Relaxed structures: P63/mmc VP(10-10) on I41/a SrAu2O4(101)

4 cells of VP(10-10) on 2 of SrAu2O4(101), with [1-213] along [1-1-1]; the film is strained by −1.6% and −3.8% in the plane and +2.8% along its normal. The learned potential PET-MAD placed the film on the substrate, for up to three pairs of terminations. DFT then relaxed up to 6 Å on each side of the interface, with the rest of the substrate held and the rest of the film rigid, and the same atoms of each slab alone.

The interface (32 Au, 64 O, 40 P, 16 Sr and 40 V atoms), relaxed in r2SCAN+rVV10:
192
Lattice="3.0878 5.9623 0 -9.2634 5.9623 0 0 0 50.4" pbc="T T F"
O -1.667 2.176 7.045
Au 0.185 7.117 7.997
Sr -0.228 3.134 8.728
O 0.806 5.412 8.796
Sr -2.964 8.915 8.909
O -1.572 6.807 9.011
O -5.962 5.654 9.113
O -5.105 9.943 9.543
O -2.201 4.137 9.65
O -1.31 1.669 10.568
Au -7.415 5.468 10.625
Au 1.575 5.617 10.642
O -4.364 7.644 10.551
Au -6.113 8.59 10.618
Au -3.051 2.688 10.736
O 1.389 3.607 10.701
Au -4.625 5.674 10.679
Au -1.518 5.695 10.699
O -4.814 3.677 10.851
O -7.012 7.152 11.7
O -0.888 7.237 11.818
O -1.327 4.585 12.387
O 2.165 5.828 12.548
O -4.507 10.593 12.475
O -3.896 5.874 12.567
Sr 0.043 2.313 12.658
Sr -3.081 8.313 12.725
Au -3.061 4.233 13.339
Au -6.208 10.18 13.338
Sr -6.176 6.111 13.998
Sr 0 6.111 13.998
O -2.166 2.598 14.081
O -5.253 8.56 14.081
O -4.836 3.878 14.271
O 1.34 3.878 14.271
O -8.341 7.231 14.886
O -2.166 7.231 14.886
O -1.34 4.833 15.849
O -4.428 10.795 15.849
Au -1.544 2.838 15.979
Au -3.088 5.819 15.979
Au -7.72 8.801 15.979
Au -4.632 8.801 15.979
Au -1.544 8.801 15.979
Au -6.176 11.782 15.979
O -4.836 6.806 16.108
O 1.34 6.806 16.108
O -4.01 4.408 17.072
O 2.166 4.408 17.072
O -7.516 7.761 17.686
O -1.34 7.761 17.686
O -0.922 3.079 17.876
O -4.01 9.041 17.876
Sr -6.176 5.528 17.96
Sr 0 5.528 17.96
Au 0 1.456 18.62
Au -3.088 7.418 18.62
Sr -3.088 3.347 19.28
Sr -6.176 9.309 19.28
O -8.341 5.796 19.364
O -2.166 5.796 19.364
O -4.836 7.076 19.554
O 1.34 7.076 19.554
O -5.253 4.467 20.169
O 0.922 4.467 20.169
O -7.516 8.031 21.132
O -1.34 8.031 21.132
Au 0 3.055 21.261
Au -7.719 6.037 21.261
Au -4.632 6.037 21.261
Au -1.544 6.037 21.261
Au 1.544 6.037 21.261
Au -3.088 9.018 21.261
O -1.748 4.042 21.391
O -4.836 10.004 21.391
O -0.922 1.644 22.354
O -4.01 7.606 22.354
O -4.428 4.997 22.969
O 1.748 4.997 22.969
Sr -3.088 2.764 23.243
O -7.098 6.277 23.159
O -0.922 6.277 23.159
Sr -6.176 8.726 23.243
Au -6.213 4.656 23.886
Au 0.003 4.653 23.918
Sr 0.042 0.534 24.52
Sr -3.151 6.554 24.452
O -2.176 9.002 24.626
O 0.939 3.042 24.683
O -4.875 10.285 24.731
O -1.754 4.295 24.859
O -2.028 1.714 25.503
O -5.226 7.615 25.596
O -4.558 5.185 26.338
O 1.741 5.24 26.41
Au -4.723 3.227 26.534
Au 0.027 6.291 26.475
O -1.718 7.225 26.502
Au 1.511 3.241 26.592
Au -1.523 3.327 26.613
Au -6.256 6.215 26.603
O -7.971 7.229 26.723
Au -4.627 9.174 26.777
O -1.098 5.011 27.544
O -7.136 4.859 27.797
Sr -3.404 6.39 27.968
Sr -6.174 11.894 28.327
O -1.11 2.404 28.47
O -4.161 3.439 28.555
O -7.17 9.447 28.563
Au 0.063 5.875 29.276
P -1.085 2.836 30.034
O -2.617 5.776 29.991
P -4.217 2.896 30.064
P -4.246 8.744 30.09
P -7.284 8.872 30.061
V -2.66 4.377 31.219
V -2.704 7.226 31.152
V 0.496 1.542 31.335
V -5.832 4.209 31.316
V 0.479 4.33 31.295
V -5.81 7.391 31.296
V 0.494 7.389 31.267
V -5.71 10.162 31.357
P -7.326 5.829 32.129
P 2.074 5.854 32.127
P -4.335 5.81 32.177
P -1.046 5.846 32.225
P -2.649 2.863 33.086
P 0.44 2.88 33.132
P -5.752 8.781 33.129
P -2.658 8.771 33.081
V -1.106 1.362 34.028
V -4.21 4.335 34.03
V 1.995 4.361 34.038
V -7.296 7.303 34.04
V -4.198 10.293 34.016
V -1.106 4.359 34.057
V -4.209 7.291 34.057
V -1.094 7.322 34.065
P -8.825 5.83 34.999
P -5.757 5.819 35.003
P -2.658 5.829 35.01
P 0.448 5.836 35.01
P -4.198 2.849 35.896
P -1.11 2.849 35.896
P -7.286 8.811 35.896
P -4.198 8.811 35.896
V 0.434 1.358 36.848
V -5.742 4.339 36.849
V -2.654 4.339 36.849
V 0.434 4.339 36.849
V -5.742 7.32 36.848
V -2.654 7.32 36.848
V 0.434 7.32 36.848
V -5.742 10.302 36.849
P -7.286 5.83 37.8
P -4.198 5.83 37.8
P -1.11 5.83 37.8
P 1.978 5.83 37.8
P -2.655 2.849 38.671
P 0.433 2.849 38.671
P -5.743 8.811 38.671
P -2.655 8.811 38.671
V -1.112 1.373 39.62
V -4.2 4.322 39.621
V -1.112 4.322 39.621
V 1.976 4.322 39.621
V -7.287 7.335 39.62
V -4.2 7.335 39.62
V -1.112 7.335 39.62
V -4.2 10.284 39.621
P -8.83 5.829 40.508
P -5.742 5.829 40.508
P -2.654 5.829 40.508
P 0.434 5.829 40.508
P -4.201 2.848 41.523
P -1.113 2.848 41.523
P -7.288 8.81 41.523
P -4.201 8.81 41.523
V 0.429 1.275 42.298
V -5.747 4.418 42.298
V -2.659 4.418 42.298
V 0.429 4.418 42.298
V -5.747 7.237 42.298
V -2.659 7.237 42.298
V 0.429 7.237 42.298
V -5.747 10.381 42.298
P -7.288 5.828 43.427
P -4.201 5.828 43.427
P -1.113 5.828 43.427
P 1.975 5.828 43.427

The slab of I41/a SrAu2O4(101) alone (32 Au, 64 O and 16 Sr atoms), relaxed in r2SCAN+rVV10:
112
Lattice="3.0878 5.9623 0 -9.2634 5.9623 0 0 0 38.4" pbc="T T F"
O -1.667 2.176 7.62
Au 0.185 7.117 8.572
Sr -0.228 3.134 9.303
O 0.806 5.412 9.371
Sr -2.964 8.915 9.484
O -1.572 6.807 9.587
O -5.962 5.654 9.688
O -5.105 9.943 10.118
O -2.201 4.137 10.225
O -1.31 1.669 11.144
O -4.364 7.644 11.126
Au -7.415 5.468 11.2
Au 1.575 5.617 11.217
Au -6.113 8.59 11.194
Au -3.051 2.688 11.311
O 1.389 3.607 11.276
Au -4.625 5.674 11.255
Au -1.518 5.695 11.275
O -4.814 3.677 11.427
O -7.012 7.152 12.275
O -0.888 7.237 12.393
O -1.327 4.585 12.962
O -4.507 10.593 13.05
O 2.165 5.828 13.124
O -3.896 5.874 13.143
Sr 0.043 2.313 13.233
Sr -3.081 8.313 13.3
Au -3.061 4.233 13.914
Au -6.208 10.18 13.913
Sr -6.176 6.111 14.573
Sr 0 6.111 14.573
O -2.166 2.598 14.656
O -5.253 8.56 14.656
O -4.836 3.878 14.847
O 1.34 3.878 14.847
O -8.341 7.231 15.461
O -2.166 7.231 15.461
O -1.34 4.833 16.424
O -4.428 10.795 16.424
Au -1.544 2.838 16.554
Au -3.088 5.819 16.554
Au -7.72 8.801 16.554
Au -4.632 8.801 16.554
Au -1.544 8.801 16.554
Au -6.176 11.782 16.554
O -4.836 6.806 16.683
O 1.34 6.806 16.683
O -4.01 4.408 17.647
O 2.166 4.408 17.647
O -7.516 7.761 18.261
O -1.34 7.761 18.261
O -0.922 3.079 18.451
Sr -6.176 5.528 18.535
Sr 0 5.528 18.535
O -4.01 9.041 18.451
Au 0 1.456 19.195
Au -3.088 7.418 19.195
Sr -3.088 3.347 19.856
O -8.341 5.796 19.939
O -2.166 5.796 19.939
Sr -6.176 9.309 19.856
O -4.836 7.076 20.13
O 1.34 7.076 20.13
O -5.253 4.467 20.744
O 0.922 4.467 20.744
O -7.516 8.031 21.707
O -1.34 8.031 21.707
Au 0 3.055 21.837
Au -7.719 6.037 21.837
Au -4.632 6.037 21.837
Au -1.544 6.037 21.837
Au 1.544 6.037 21.837
Au -3.088 9.018 21.837
O -1.748 4.042 21.966
O -4.836 10.004 21.966
O -0.922 1.644 22.93
O -4.01 7.606 22.93
O -4.428 4.997 23.544
O 1.748 4.997 23.544
O -7.098 6.277 23.734
O -0.922 6.277 23.734
Sr -3.088 2.764 23.818
Sr -6.176 8.726 23.818
Au -0.026 4.646 24.466
Au -6.15 4.662 24.472
Sr -0.007 0.572 25.088
O 0.803 3.007 25.232
Sr -3.13 6.558 25.153
O -2.184 9.013 25.266
O -4.756 10.221 25.345
O -1.759 4.296 25.405
O -2.2 1.661 25.99
O -5.32 7.687 26.134
O 1.74 5.227 26.943
Au -1.565 3.203 27.1
Au 1.561 3.224 27.095
O -4.476 5.272 27.101
Au -0.022 6.202 27.063
Au -4.654 3.262 27.159
Au -6.235 6.256 27.196
O -1.766 7.212 27.233
Au -4.918 9.374 27.192
O -7.973 7.218 27.258
O -0.871 4.751 28.144
O -7.242 4.906 28.264
O -6.407 9.225 28.667
O -1.51 2.11 28.795
Sr 2.965 5.954 28.899
O -3.865 3.493 28.986
Sr -2.824 5.745 29.075
Au -0.188 7.74 29.771
O -1.319 6.671 30.792

The strained slab of P63/mmc VP(10-10) alone (40 P and 40 V atoms), relaxed in r2SCAN+rVV10:
80
Lattice="3.0878 5.9623 0 -9.2634 5.9623 0 0 0 26.88" pbc="T T F"
P -4.194 2.855 6.849
P -1.106 2.855 6.849
P -7.281 8.817 6.849
P -4.194 8.817 6.849
V 0.437 1.416 7.925
V -5.736 4.293 7.925
V -2.648 4.293 7.925
V 0.439 4.293 7.925
V -5.739 7.379 7.925
V -2.651 7.379 7.925
V 0.437 7.379 7.925
V -5.736 10.255 7.925
P -7.281 5.836 8.758
P -4.193 5.836 8.758
P -1.106 5.836 8.758
P 1.982 5.836 8.758
P -2.649 2.855 9.703
P 0.439 2.855 9.703
P -5.737 8.817 9.703
P -2.649 8.817 9.703
V -1.105 1.353 10.637
V -4.193 4.357 10.637
V -1.105 4.357 10.637
V 1.982 4.357 10.637
V -7.281 7.315 10.637
V -4.193 7.315 10.637
V -1.105 7.315 10.637
V -4.193 10.319 10.637
P -8.825 5.836 11.595
P -5.737 5.836 11.595
P -2.649 5.836 11.595
P 0.439 5.836 11.595
P -4.192 2.855 12.488
P -1.105 2.855 12.488
P -7.28 8.817 12.488
P -4.192 8.817 12.488
V 0.439 1.364 13.44
V -5.736 4.345 13.441
V -2.648 4.345 13.441
V 0.439 4.345 13.441
V -5.736 7.327 13.44
V -2.648 7.327 13.44
V 0.439 7.327 13.44
V -5.736 10.308 13.441
P -7.28 5.836 14.393
P -4.192 5.836 14.393
P -1.105 5.836 14.393
P 1.983 5.836 14.393
P -2.649 2.855 15.263
P 0.439 2.855 15.263
P -5.737 8.817 15.263
P -2.649 8.817 15.263
V -1.106 1.379 16.212
V -4.194 4.328 16.213
V -1.107 4.328 16.213
V 1.981 4.328 16.213
V -7.282 7.341 16.212
V -4.194 7.341 16.212
V -1.106 7.341 16.212
V -4.194 10.291 16.213
P -8.824 5.835 17.1
P -5.736 5.835 17.1
P -2.648 5.835 17.1
P 0.439 5.835 17.1
P -4.195 2.854 18.115
P -1.107 2.854 18.115
P -7.283 8.817 18.115
P -4.195 8.817 18.115
V 0.435 1.281 18.89
V -5.741 4.425 18.89
V -2.653 4.425 18.89
V 0.434 4.425 18.89
V -5.741 7.244 18.89
V -2.653 7.244 18.89
V 0.435 7.244 18.89
V -5.741 10.387 18.89
P -7.283 5.834 20.019
P -4.195 5.834 20.019
P -1.107 5.834 20.019
P 1.981 5.834 20.019

The interface (32 Au, 64 O, 40 P, 16 Sr and 40 V atoms), relaxed in r2SCAN+rVV10:
192
Lattice="3.0878 5.9623 0 -9.2634 5.9623 0 0 0 48" pbc="T T F"
Au -0.204 6.238 6.597
O 1.481 5.248 6.796
Sr 0.178 2.86 7.058
O -5.22 5.345 7.053
Sr -3.062 9.026 7.068
O -1.973 6.837 7.256
O -7.823 6.839 7.371
O -2.054 3.997 7.838
O -5.165 9.998 7.857
O -1.272 1.627 8.7
O -4.41 7.587 8.744
Au 1.691 5.58 8.792
Au -3.027 2.604 8.882
Au -4.602 5.591 8.854
Au -7.688 5.659 8.902
Au -1.635 5.652 8.905
Au -6.123 8.577 8.887
O 1.415 3.627 9.036
O -4.758 3.609 9.07
O -7.071 7.202 10.009
O -0.935 7.195 9.99
O -1.344 4.573 10.586
O -4.427 10.522 10.605
O 2.131 5.836 10.765
O -4.003 5.854 10.801
Sr 0.004 2.325 10.854
Sr -3.095 8.288 10.86
Au -3.086 4.236 11.529
Au -6.174 10.191 11.517
Sr -6.176 6.111 12.182
Sr 0 6.111 12.182
O -2.166 2.598 12.266
O -5.253 8.56 12.266
O -4.836 3.878 12.456
O 1.34 3.878 12.456
O -8.341 7.231 13.07
O -2.166 7.231 13.07
O -1.34 4.833 14.033
O -4.428 10.795 14.033
Au -1.544 2.838 14.163
Au -3.088 5.819 14.163
Au -7.72 8.801 14.163
Au -4.632 8.801 14.163
Au -1.544 8.801 14.163
Au -6.176 11.782 14.163
O -4.836 6.806 14.293
O 1.34 6.806 14.293
O -4.01 4.408 15.256
O 2.166 4.408 15.256
O -7.516 7.761 15.87
O -1.34 7.761 15.87
O -0.922 3.079 16.061
Sr -6.176 5.528 16.144
Sr 0 5.528 16.144
O -4.01 9.041 16.061
Au 0 1.456 16.805
Au -3.088 7.418 16.805
Sr -3.088 3.347 17.465
O -8.341 5.796 17.549
O -2.166 5.796 17.549
Sr -6.176 9.309 17.465
O -4.836 7.076 17.739
O 1.34 7.076 17.739
O -5.253 4.467 18.353
O 0.922 4.467 18.353
O -7.516 8.031 19.316
O -1.34 8.031 19.316
Au 0 3.055 19.446
Au -7.719 6.037 19.446
Au -4.632 6.037 19.446
Au -1.544 6.037 19.446
Au 1.544 6.037 19.446
Au -3.088 9.018 19.446
O -1.748 4.042 19.576
O -4.836 10.004 19.576
O -0.922 1.644 20.539
O -4.01 7.606 20.539
O -4.428 4.997 21.153
O 1.748 4.997 21.153
O -7.098 6.277 21.343
O -0.922 6.277 21.343
Sr -3.088 2.764 21.427
Sr -6.176 8.726 21.427
Au -6.171 4.664 22.092
Au -0.002 4.654 22.079
Sr 0.024 0.583 22.672
Sr -3.091 6.558 22.669
O 0.926 3.04 22.834
O -2.153 9.011 22.831
O -1.759 4.3 23.007
O -4.823 10.288 23.056
O -2.05 1.716 23.639
O -5.165 7.716 23.699
O -4.432 5.275 24.543
O 1.754 5.274 24.544
Au 0.024 6.309 24.64
Au -4.635 3.274 24.734
Au -1.488 3.305 24.747
Au 1.551 3.271 24.729
Au -6.138 6.312 24.743
O -7.887 7.256 24.843
O -1.728 7.264 24.802
Au -4.559 9.311 24.797
O -1.048 4.982 25.691
O -7.069 4.944 25.841
Sr -3.183 6.008 26.427
Sr -9.25 5.983 26.463
O -1.017 2.372 26.583
O -4.202 8.293 26.581
O -6.981 9.474 26.646
O -3.985 3.548 26.695
Au -0.042 5.899 27.467
P -0.931 2.83 28.143
P -4.051 8.794 28.133
P -4.012 2.914 28.194
P -7.096 8.898 28.157
V 0.682 1.564 29.398
V -2.441 4.208 29.422
V -5.595 4.287 29.366
V 0.639 4.323 29.393
V -5.583 7.417 29.375
V 0.646 7.374 29.377
V -2.466 7.476 29.394
V -5.506 10.183 29.427
P -3.995 5.846 30.143
P -7.124 5.858 30.188
P -0.957 5.853 30.25
P 2.252 5.861 30.194
P -2.456 2.862 31.217
P 0.638 2.884 31.222
P -5.539 8.811 31.204
P -2.457 8.844 31.186
V -0.899 1.366 32.117
V -3.991 4.381 32.103
V -0.914 4.375 32.12
V 2.197 4.38 32.113
V -7.09 7.327 32.106
V -3.989 7.322 32.1
V -0.919 7.336 32.118
V -4.004 10.338 32.093
P -8.621 5.854 33.072
P -5.542 5.85 33.069
P -2.456 5.853 33.074
P 0.638 5.855 33.075
P -3.996 2.873 33.964
P -0.908 2.873 33.964
P -7.084 8.835 33.964
P -3.996 8.835 33.964
V 0.636 1.382 34.916
V -5.54 4.363 34.916
V -2.452 4.363 34.916
V 0.636 4.363 34.916
V -5.54 7.344 34.916
V -2.452 7.344 34.916
V 0.636 7.344 34.916
V -5.54 10.325 34.916
P -7.084 5.854 35.868
P -3.996 5.854 35.868
P -0.908 5.854 35.868
P 2.18 5.854 35.868
P -2.453 2.873 36.739
P 0.635 2.873 36.739
P -5.541 8.835 36.739
P -2.453 8.835 36.739
V -0.91 1.397 37.687
V -3.998 4.346 37.689
V -0.91 4.346 37.689
V 2.178 4.346 37.689
V -7.085 7.359 37.687
V -3.998 7.359 37.687
V -0.91 7.359 37.687
V -3.998 10.308 37.689
P -8.628 5.853 38.576
P -5.54 5.853 38.576
P -2.452 5.853 38.576
P 0.636 5.853 38.576
P -3.999 2.872 39.59
P -0.911 2.872 39.59
P -7.086 8.834 39.59
P -3.999 8.834 39.59
V 0.631 1.299 40.365
V -5.545 4.442 40.366
V -2.457 4.442 40.366
V 0.631 4.442 40.366
V -5.544 7.261 40.365
V -2.457 7.261 40.365
V 0.631 7.261 40.365
V -5.545 10.405 40.366
P -7.087 5.852 41.495
P -3.999 5.852 41.495
P -0.911 5.852 41.495
P 2.177 5.852 41.495

The slab of I41/a SrAu2O4(101) alone (32 Au, 64 O and 16 Sr atoms), relaxed in r2SCAN+rVV10:
112
Lattice="3.0878 5.9623 0 -9.2634 5.9623 0 0 0 33.6" pbc="T T F"
Au -0.204 6.238 6.598
O 1.481 5.248 6.797
Sr 0.178 2.86 7.059
O -5.22 5.345 7.055
Sr -3.062 9.026 7.07
O -1.973 6.837 7.258
O -7.823 6.839 7.373
O -2.054 3.997 7.84
O -5.165 9.998 7.858
O -1.272 1.627 8.702
O -4.41 7.587 8.745
Au 1.691 5.58 8.793
Au -3.027 2.604 8.883
Au -4.602 5.591 8.855
Au -7.688 5.659 8.903
Au -1.635 5.652 8.907
Au -6.123 8.577 8.889
O 1.415 3.627 9.037
O -4.758 3.609 9.072
O -7.071 7.202 10.011
O -0.935 7.195 9.992
O -1.344 4.573 10.587
O -4.427 10.522 10.606
O 2.131 5.836 10.767
O -4.003 5.854 10.803
Sr 0.004 2.325 10.855
Sr -3.095 8.288 10.862
Au -3.086 4.236 11.531
Au -6.174 10.191 11.519
Sr -6.176 6.111 12.184
Sr 0 6.111 12.184
O -2.166 2.598 12.267
O -5.253 8.56 12.267
O -4.836 3.878 12.457
O 1.34 3.878 12.457
O -8.341 7.231 13.072
O -2.166 7.231 13.072
O -1.34 4.833 14.035
O -4.428 10.795 14.035
Au -1.544 2.838 14.165
Au -3.088 5.819 14.165
Au -7.72 8.801 14.165
Au -4.632 8.801 14.165
Au -1.544 8.801 14.165
Au -6.176 11.782 14.165
O -4.836 6.806 14.294
O 1.34 6.806 14.294
O -4.01 4.408 15.258
O 2.166 4.408 15.258
O -7.516 7.761 15.872
O -1.34 7.761 15.872
O -0.922 3.079 16.062
Sr -6.176 5.528 16.146
Sr 0 5.528 16.146
O -4.01 9.041 16.062
Au 0 1.456 16.806
Au -3.088 7.418 16.806
Sr -3.088 3.347 17.466
Sr -6.176 9.309 17.466
O -8.341 5.796 17.55
O -2.166 5.796 17.55
O -4.836 7.076 17.74
O 1.34 7.076 17.74
O -5.253 4.467 18.355
O 0.922 4.467 18.355
O -7.516 8.031 19.318
O -1.34 8.031 19.318
Au 0 3.055 19.448
Au -7.719 6.037 19.448
Au -4.632 6.037 19.448
Au -1.544 6.037 19.448
Au 1.544 6.037 19.448
Au -3.088 9.018 19.448
O -1.748 4.042 19.577
O -4.836 10.004 19.577
O -0.922 1.644 20.541
O -4.01 7.606 20.541
O -4.428 4.997 21.155
O 1.748 4.997 21.155
O -7.098 6.277 21.345
O -0.922 6.277 21.345
Sr -3.088 2.764 21.429
Sr -6.176 8.726 21.429
Au -6.174 4.654 22.088
Au 0.003 4.654 22.082
Sr 0.008 0.591 22.723
Sr -3.094 6.547 22.724
O 0.917 3.044 22.84
O -2.125 9.012 22.837
O -1.742 4.312 23.02
O -4.839 10.282 23.011
O -2.133 1.703 23.624
O -5.265 7.655 23.62
O -4.5 5.26 24.599
O 1.705 5.3 24.561
Au -1.448 3.253 24.701
Au -6.223 6.278 24.728
Au -0.039 6.291 24.716
Au -4.65 9.212 24.71
Au -4.79 3.291 24.793
Au 1.532 3.308 24.756
O -1.812 7.245 24.865
O -7.935 7.276 24.864
O -7.202 4.874 25.751
O -1.014 4.905 25.757
O -4.475 8.065 26.246
O -1.093 2.13 26.403
Sr -3.207 6.036 26.511
Sr -6.197 11.842 26.524
O -7.136 9.503 26.561
O -4.62 3.541 26.798
Au -2.911 2.621 26.971
